Relaxed crystal structures

Sr4CaAu2O8 (I4/mmm), relaxed in HSE06:
{"group": "I4/mmm", "cell": {"a": 8.22, "c": 6.496}, "sites": [["Sr", "8h", 0.2772, 0.2772, 0], ["Ca", "2a", 0, 0, 0], ["Au", "4d", 0, 0.5, 0.25], ["O", "16n", 0, 0.2553, 0.236]]}

Tl2CaO2 (R-3m), relaxed in HSE06:
{"group": "R-3m", "cell": {"a": 3.475, "c": 28.775}, "sites": [["Ca", "3a", 0, 0, 0], ["O", "6c", 0, 0, 0.3787], ["Tl", "6c", 0, 0, 0.2332]]}

Tl2Ca2O3 (R-3m), relaxed in HSE06:
{"group": "R-3m", "cell": {"a": 3.446, "c": 37.154}, "sites": [["O", "3a", 0, 0, 0], ["Ca", "6c", 0, 0, 0.2963], ["O", "6c", 0, 0, 0.4056], ["Tl", "6c", 0, 0, 0.1149]]}

CaZn3O4 (I-42m), relaxed in HSE06:
{"group": "I-42m", "cell": {"a": 4.773, "c": 9.195}, "sites": [["Ca", "2a", 0, 0, 0], ["Zn", "2b", 0, 0, 0.5], ["Zn", "4d", 0, 0.5, 0.25], ["O", "8i", 0.2716, 0.2716, 0.1349]]}

BaCa6O7 (Immm), relaxed in HSE06:
{"group": "Immm", "cell": {"a": 3.445, "b": 24.473, "c": 4.948}, "sites": [["Ba", "2a", 0, 0, 0], ["O", "2c", 0.5, 0.5, 0], ["Ca", "4g", 0, 0.4219, 0], ["O", "4h", 0, 0.4166, 0.5], ["Ca", "4g", 0, 0.1478, 0], ["O", "4h", 0, 0.1447, 0.5], ["Ca", "4g", 0, 0.2846, 0], ["O", "4h", 0, 0.2824, 0.5]]}

BaSr4CaO6 (P3m1), relaxed in HSE06:
{"group": "P3m1", "cell": {"a": 3.641, "c": 17.936}, "sites": [["Ba", "1a", 0, 0, 0], ["O", "1b", "1/3", "2/3", 0.0936], ["Ca", "1c", "2/3", "1/3", 0.1681], ["O", "1a", 0, 0, 0.2426], ["Sr", "1b", "1/3", "2/3", 0.3254], ["O", "1c", "2/3", "1/3", 0.4083], ["Sr", "1a", 0, 0, 0.4913], ["O", "1b", "1/3", "2/3", 0.5743], ["Sr", "1c", "2/3", "1/3", 0.6573], ["O", "1a", 0, 0, 0.7402], ["Sr", "1b", "1/3", "2/3", 0.8233], ["O", "1c", "2/3", "1/3", 0.9061]]}

BaSr4CaO6 (C2/m), relaxed in HSE06:
{"group": "C2/m", "cell": {"a": 15.939, "b": 3.633, "c": 7.321, "beta": 103.21}, "sites": [["Ba", "2a", 0, 0, 0], ["Ca", "2c", 0, 0, 0.5], ["Sr", "4i", 0.6659, 0, 0.3395], ["Sr", "4i", 0.6673, 0, 0.8278], ["O", "4i", 0.5004, 0, 0.2737], ["O", "4i", 0.1702, 0, 0.0878], ["O", "4i", 0.1643, 0, 0.581]]}
